Relaxed surfaces of CaMgTe2 (R-3m)

Miller indices refer to the conventional cell with roughly a = 4.3 Å, c = 21.2 Å. A slab's termination, or an adsorbate's site, needn't be the most stable one. Unless it was free, the lattice is the bulk crystal's, which may come from another functional.

A (10-14) slab (5 Ca, 5 Mg and 10 Te atoms), relaxed in r2SCAN+rVV10:
20
Lattice="4.3355 0 0 0 8.6944 0 0 0 27.4566" pbc="T T F"
Te 0 4.516 7.423
Ca 2.168 2.202 7.638
Te 0 8.592 7.559
Mg 2.168 6.534 7.82
Mg 0 0.043 10.545
Ca 0 4.372 10.622
Te 2.168 6.665 10.641
Te 2.168 2.088 10.726
Te 0 0.131 13.647
Mg 2.168 2.185 13.728
Ca 2.168 6.532 13.728
Te 0 4.239 13.809
Te 2.168 2.283 16.731
Te 2.168 6.4 16.816
Ca 0 8.693 16.835
Mg 0 4.327 16.912
Mg 2.168 6.531 19.636
Ca 2.168 2.168 19.818
Te 0 4.473 19.898
Te 0 8.549 20.033

A (10-17) slab (14 Ca, 14 Mg and 28 Te atoms), relaxed in r2SCAN+rVV10:
56
Lattice="8.671 0 0 -2.1678 11.282 0 0 0 31.5799" pbc="T T F"
Te 2.22 4.495 7.906
Te 6.457 4.472 7.907
Mg -0.006 5.914 8.12
Ca 0.018 2.428 8.748
Ca 4.318 2.453 8.783
Te 2.175 0.21 9.311
Te 6.496 0.285 9.309
Mg 2.249 9.729 10.126
Mg 6.421 9.733 10.12
Te -0.004 7.678 10.242
Te 4.338 7.705 10.31
Ca 2.246 5.44 10.945
Ca 6.423 5.429 10.937
Te 0.004 3.295 11.749
Te 4.331 3.242 11.776
Mg 2.149 1.257 12.13
Mg 6.523 1.272 12.149
Te 2.145 10.552 12.806
Te 6.523 10.553 12.805
Ca 0.003 8.32 13.448
Ca 4.331 8.342 13.407
Te 2.169 6.16 14.081
Te 6.501 6.159 14.074
Mg 0.001 4.165 14.617
Mg 4.335 4.166 14.648
Te 2.167 2.18 15.092
Te 6.504 2.175 15.085
Ca 4.337 -0.001 15.787
Ca 8.67 0.001 15.793
Te 0.001 9.102 16.488
Te 4.335 9.107 16.494
Mg 6.504 7.116 16.932
Mg 2.167 7.117 16.963
Te -0.001 5.122 17.499
Te 4.337 5.123 17.506
Ca 2.165 2.962 18.132
Ca 6.508 2.939 18.173
Te 0.022 0.73 18.774
Te 4.315 0.729 18.775
Mg 0.019 10.025 19.449
Mg 4.316 10.01 19.431
Te 2.164 7.987 19.831
Te 6.508 8.039 19.804
Ca -0.078 5.842 20.635
Ca 4.416 5.853 20.643
Te 2.172 3.604 21.338
Te 6.501 3.577 21.27
Mg 4.418 1.549 21.46
Mg -0.081 1.553 21.454
Te 4.343 10.997 22.271
Te -0.008 11.072 22.269
Ca 6.521 8.829 22.797
Ca 2.15 8.854 22.832
Mg 2.174 5.368 23.46
Te -0.052 6.787 23.674
Te 4.381 6.81 23.673

A (21-34) slab (8 Ca, 8 Mg and 16 Te atoms), relaxed in r2SCAN+rVV10:
32
Lattice="7.5363 0 0 2.4942 11.1962 0 0 0 24.69" pbc="T T F"
Te 4.955 2.392 7.424
Te 2.831 7.808 7.392
Ca 8.907 10.705 7.631
Mg 4.013 5.137 7.964
Te 1.405 0.544 8.847
Te 6.297 6.257 8.944
Ca 7.425 3.328 9.015
Mg 4.803 8.877 9.144
Mg 3.866 1.712 10.043
Ca 8.908 7.32 10.126
Te 7.362 10.098 10.199
Te 2.595 4.418 10.285
Ca 0.008 0.013 11.608
Mg 5.11 5.602 11.568
Te 6.114 2.829 11.766
Te 3.84 8.326 11.763
Te 2.669 1.091 12.924
Te 7.437 6.789 12.927
Ca 1.239 3.906 13.082
Mg 6.168 9.514 13.122
Te 8.682 10.698 14.405
Te 3.915 5.017 14.491
Mg 4.918 2.208 14.647
Ca 2.369 7.796 14.564
Mg 6.474 6.238 15.546
Ca 1.359 0.592 15.675
Te 4.98 8.858 15.746
Te 7.378 3.375 15.843
Mg 7.265 9.979 16.726
Ca 2.371 4.41 17.059
Te 3.829 1.527 17.266
Te 8.446 7.307 17.298
